Relaxed structures: R-3m Ba3Nb2O8(01-12) on I41/a CaMoO4(101)

2 cells of Ba3Nb2O8(01-12) on 3 of CaMoO4(101), with [2-201] along [1-3-1]; the film is strained by +3.6% and −1.3% in the plane and −0.4% along its normal. The learned potential PET-MAD placed the film on the substrate, for up to three pairs of terminations. DFT then relaxed up to 6 Å on each side of the interface, with the rest of the substrate held and the rest of the film rigid, and the same atoms of each slab alone.

The interface (24 Ba, 24 Ca, 24 Mo, 16 Nb and 160 O atoms), relaxed in r2SCAN+rVV10:
248
Lattice="7.8138 6.2236 0 -7.8138 6.2236 0 0 0 51.2" pbc="T T F"
O -3.681 5.68 6.678
O 1.528 5.68 6.678
O 6.738 5.68 6.678
O -1.985 3.433 7.083
O 3.224 3.433 7.083
Ca -5.158 7.452 7.104
Ca 0.052 7.452 7.104
Ca 5.261 7.452 7.104
O 0.619 9.657 7.083
O 0.702 2.511 7.595
O -1.902 8.735 7.595
O 3.307 8.735 7.595
Mo -2.643 4.871 7.847
Mo 2.566 4.871 7.847
Mo -0.039 11.095 7.847
O -6.459 5.946 8.186
O -1.25 5.946 8.186
O 3.959 5.946 8.186
O -1.248 1.038 8.931
O -3.852 7.262 8.931
O 1.357 7.262 8.931
Mo 0.012 2.276 9.187
Mo -2.593 8.499 9.187
Mo 2.616 8.499 9.187
O -3.478 4.484 9.389
O 1.731 4.484 9.389
O -0.873 10.707 9.389
O -0.824 3.67 9.911
O 4.386 3.67 9.911
O 1.781 9.893 9.911
O 1.32 1.719 10.258
Ca -5.218 5.879 10.346
Ca -0.008 5.879 10.346
Ca 5.201 5.879 10.346
O -1.284 7.942 10.258
O 3.925 7.942 10.258
Ca -2.609 3.356 11.501
Ca 2.6 3.356 11.501
Ca -0.005 9.579 11.501
O -1.257 1.324 11.59
O -3.862 7.548 11.59
O 1.348 7.548 11.59
O -7.015 5.59 11.965
O -1.805 5.59 11.965
O 3.404 5.59 11.965
O -4.41 4.781 12.338
O 0.799 4.781 12.338
O -1.805 11.005 12.338
Mo 0 0.773 12.706
Mo -2.605 6.997 12.706
Mo 2.605 6.997 12.706
O 1.262 1.987 13.027
O -1.343 8.211 13.027
O 3.867 8.211 13.027
O -1.262 3.217 13.568
O 3.947 3.217 13.568
O 1.343 9.44 13.568
Mo -5.209 4.43 13.889
Mo 0 4.43 13.889
Mo 5.209 4.43 13.889
O -3.404 6.646 14.257
O 1.805 6.646 14.257
O 7.015 6.646 14.257
O -6.008 5.838 14.63
O -0.799 5.838 14.63
O 4.41 5.838 14.63
O -3.947 3.886 15.02
O 1.262 3.886 15.02
O -1.343 10.109 15.02
Ca -5.209 8.087 15.072
Ca 0 8.087 15.072
Ca 5.209 8.087 15.072
O -1.262 3.498 16.306
O 3.947 3.498 16.306
Ca -2.605 5.52 16.254
Ca 2.605 5.52 16.254
O 1.343 9.722 16.306
Ca 0 11.744 16.254
O 0.799 1.546 16.696
O -1.805 7.77 16.696
O 3.404 7.77 16.696
O -4.41 6.961 17.069
O 0.799 6.961 17.069
O 6.008 6.961 17.069
Mo 0 2.954 17.437
Mo -2.605 9.177 17.437
Mo 2.605 9.177 17.437
O -3.947 4.167 17.758
O 1.262 4.167 17.758
O -1.343 10.391 17.758
O -6.471 5.397 18.299
O -1.262 5.397 18.299
O 3.947 5.397 18.299
Mo -5.209 6.61 18.62
Mo 0 6.61 18.62
Mo 5.209 6.61 18.62
O -0.799 2.603 18.988
O -3.404 8.826 18.988
O 1.805 8.826 18.988
O 1.805 1.794 19.361
O -0.799 8.018 19.361
O 4.41 8.018 19.361
O 1.268 6.07 19.734
Ca -2.605 4.038 19.821
Ca 2.611 4.038 19.808
O -3.962 6.061 19.761
O 6.449 6.053 19.757
Ca 0.002 10.256 19.812
Ca -0.03 1.483 20.985
O -6.505 5.66 21.036
O -1.294 5.668 21.021
Ca -2.571 7.69 20.976
Ca 2.615 7.74 20.978
O 3.893 5.709 21.113
O 0.809 3.697 21.379
O -1.772 9.939 21.427
O -4.376 3.754 21.472
O 3.484 2.84 21.758
O 0.822 9.092 21.813
O -1.789 2.954 21.91
Mo -0.029 5.082 22.127
Mo 5.218 5.118 22.16
Mo -5.222 5.155 22.161
O 1.202 6.346 22.413
O -3.981 6.395 22.513
O 6.448 6.365 22.452
O 1.286 1.306 23.034
O -1.332 7.62 23.136
Mo 2.653 2.421 23.277
O 3.974 7.768 23.326
Mo 0.014 8.768 23.373
Mo -2.503 2.704 23.541
O -0.794 4.771 23.673
O 4.488 4.804 23.718
O 1.843 10.969 23.698
O 1.923 3.865 23.983
Ca 2.583 6.156 24.217
O -0.677 10.168 24.167
O -3.292 4.051 24.444
Ca 7.675 6.182 24.42
Ca -2.53 6.252 24.55
O -1.338 2 24.631
O -4.133 8.087 24.613
O 1.152 8.11 24.568
O -6.341 6.423 26.134
O 1.668 5.829 26.179
Ba 2.397 9.907 26.202
O -1.377 6.21 26.52
Ba 2.304 3.252 26.569
O 6.573 5.973 26.616
Nb 0.31 6.5 27.229
Nb 0.252 0.315 27.501
O 0.541 8.269 27.81
O 3.814 8.19 27.919
O 0.389 2.09 28.141
O 3.71 4.918 28.144
O -4.15 5.003 28.138
O -3.831 8.199 28.113
Ba -1.712 9.893 28.217
Ba -1.817 3.668 28.373
O 0.38 5.337 28.669
O 0.587 11.409 28.72
Nb 3.995 6.601 28.892
Nb -3.865 6.602 29.064
O 5.685 6.539 29.634
Ba 2.077 9.535 29.933
O -2.326 6.355 30.036
Ba 2.069 3.484 30.072
O 2.762 6.746 30.271
O -5.194 6.841 30.319
O -0.586 9.529 30.649
O -0.528 3.385 30.719
Ba 0.041 6.553 31.043
Ba 0.061 0.329 31.076
O -3.454 3.467 31.114
O 4.303 3.545 31.251
Nb -1.852 3.447 31.997
Nb -1.852 9.67 31.997
O 1.567 1.877 32.686
O 1.585 4.948 32.67
O 1.567 8.101 32.686
O 1.585 11.172 32.67
Ba -3.961 6.529 32.851
Ba 3.853 6.529 32.851
O -1.713 1.912 33.037
O -1.671 4.981 33.035
O 6.143 4.981 33.035
O -1.713 8.136 33.037
Nb 1.737 3.418 33.716
Nb 1.737 9.642 33.716
O 3.364 3.412 34.565
O 3.364 9.635 34.565
Ba -0.197 0.329 34.697
Ba -0.197 6.553 34.697
O 0.423 3.424 35.012
O 0.423 9.647 35.012
O -2.788 6.535 35.355
O 5.026 6.535 35.355
Ba -2.167 3.437 35.674
Ba -2.167 9.66 35.674
O -5.733 6.603 35.816
O 2.08 6.603 35.816
Nb -4.101 6.559 36.654
Nb 3.713 6.559 36.654
O -0.664 1.836 37.327
O -0.682 4.989 37.343
O -0.664 8.06 37.327
O -0.682 11.212 37.343
Ba 1.604 3.417 37.507
Ba 1.604 9.641 37.507
O -3.962 5.024 37.694
O 3.852 5.024 37.694
O -3.92 8.093 37.692
O 3.894 8.093 37.692
Nb -0.512 6.53 38.372
Nb 7.302 6.53 38.372
O -6.713 6.594 39.235
O 1.101 6.594 39.235
Ba -2.393 3.41 39.351
Ba -2.393 9.634 39.351
O -1.816 6.481 39.685
O 5.998 6.481 39.685
O 2.837 3.748 40.083
O 2.837 9.972 40.083
Ba -4.414 6.496 40.308
Ba 3.4 6.496 40.308
O 0.004 3.409 40.36
O 0.004 9.632 40.36
Nb 1.537 3.545 41.386
Nb 1.537 9.769 41.386
O -2.819 8.38 41.786
O 4.994 8.38 41.786
Ba -0.452 0.587 41.968
Ba -0.452 6.81 41.968
O 1.948 1.878 42.148
O 1.948 8.102 42.148
O -6.086 5.168 42.312
O 1.728 5.168 42.312
O -2.639 5.235 42.662
O 5.175 5.235 42.662
Nb -2.318 3.399 43.103
Nb -2.318 9.623 43.103
O -0.544 2.998 43.279
O -0.544 9.222 43.279
Ba -4.407 6.835 43.806
Ba 3.406 6.835 43.806
O -3.305 2.803 44.527
O -3.305 9.027 44.527

The strained slab of R-3m Ba3Nb2O8(01-12) alone (24 Ba, 16 Nb and 64 O atoms), relaxed in r2SCAN+rVV10:
104
Lattice="7.8138 6.2236 0 -7.8138 6.2236 0 0 0 32" pbc="T T F"
O -6.942 5.914 6.654
O 0.878 5.917 6.654
Ba 2.034 3.736 7.374
Ba 2.034 9.96 7.374
O -1.856 6.181 7.956
O 5.955 6.183 7.963
Nb -0.069 0.303 8.097
Nb -0.066 6.527 8.096
O 0.288 2.128 8.544
O 0.288 8.352 8.545
O -4.101 8.301 8.865
O 3.713 8.301 8.867
O -4.322 5.005 9.03
O 3.492 5.004 9.031
Ba -1.927 3.71 9.233
Ba -1.928 9.932 9.234
O 0.444 5.275 9.396
O 0.443 11.499 9.397
Nb -3.906 6.676 9.786
Nb 3.91 6.676 9.786
O -2.39 6.554 10.841
O 5.423 6.553 10.845
Ba 2.041 3.403 10.862
Ba 2.042 9.626 10.861
O -5.218 6.874 11.077
O 2.596 6.874 11.076
O -0.562 3.379 11.507
O -0.561 9.602 11.507
Ba 0.017 0.306 11.843
Ba 0.018 6.53 11.842
O -3.477 3.542 11.949
O 4.337 3.541 11.948
Nb -1.87 3.45 12.811
Nb -1.87 9.673 12.811
O 1.55 1.88 13.5
O 1.568 4.951 13.484
O 1.55 8.103 13.5
O 1.568 11.175 13.484
Ba -3.978 6.532 13.665
Ba 3.836 6.532 13.665
O -1.688 4.984 13.849
O 6.125 4.984 13.849
O -1.731 1.915 13.851
O -1.731 8.139 13.851
Nb 1.719 3.421 14.53
Nb 1.719 9.645 14.53
O 3.346 3.415 15.379
O 3.346 9.638 15.379
Ba -0.215 0.332 15.511
Ba -0.215 6.556 15.511
O 0.405 3.427 15.826
O 0.405 9.65 15.826
O -2.805 6.538 16.169
O 5.008 6.538 16.169
Ba -2.184 3.439 16.488
Ba -2.184 9.663 16.488
O -5.751 6.606 16.63
O 2.063 6.606 16.63
Nb -4.119 6.561 17.468
Nb 3.695 6.562 17.468
O -0.681 1.839 18.14
O -0.681 8.063 18.14
O -0.699 4.992 18.157
O -0.699 11.215 18.157
Ba 1.587 3.42 18.321
Ba 1.586 9.644 18.321
O -3.98 5.027 18.508
O 3.834 5.027 18.508
O -3.937 8.095 18.506
O 3.876 8.095 18.506
Nb -0.53 6.533 19.186
Nb 7.284 6.533 19.186
O -6.73 6.597 20.049
O 1.083 6.597 20.049
Ba -2.411 3.413 20.165
Ba -2.411 9.637 20.165
O -1.834 6.484 20.499
O 5.98 6.484 20.499
O 2.82 3.751 20.897
O 2.819 9.975 20.897
Ba -4.432 6.499 21.122
Ba 3.382 6.499 21.122
O -0.014 3.411 21.174
O -0.014 9.635 21.174
Nb 1.519 3.548 22.2
Nb 1.519 9.772 22.2
O -2.837 8.383 22.599
O 4.977 8.383 22.599
Ba -0.47 0.589 22.782
Ba -0.47 6.813 22.782
O 1.93 1.881 22.962
O 1.93 8.104 22.962
O -6.104 5.17 23.126
O 1.71 5.17 23.126
O -2.657 5.238 23.476
O 5.157 5.238 23.476
Nb -2.336 3.402 23.917
Nb -2.336 9.626 23.917
O -0.562 3.001 24.093
O -0.562 9.225 24.093
Ba -4.425 6.838 24.62
Ba 3.389 6.838 24.62
O -3.323 2.806 25.341
O -3.323 9.03 25.341
